Relaxed surfaces of Zr3Te (Amm2)

Miller indices refer to the conventional cell with roughly a = 3.6 Å, b = 3.6 Å, c = 14.3 Å. A slab's termination, or an adsorbate's site, needn't be the most stable one. Unless it was free, the lattice is the bulk crystal's, which may come from another functional.

A (001) slab (2 Te and 6 Zr atoms), relaxed in PBEsol with the first 4 atoms held:
8
Lattice="3.5778 0 0 0 3.6805 0 0 0 26.9168" pbc="T T F"
Zr 0 1.84 10.591
Zr 1.789 0 12.329
Te 1.789 1.84 14.588
Zr 0 0 15.935
Te 0 1.84 7.495
Zr 1.789 0 8.838
Zr 1.789 1.84 17.686
Zr 0 0 19.244
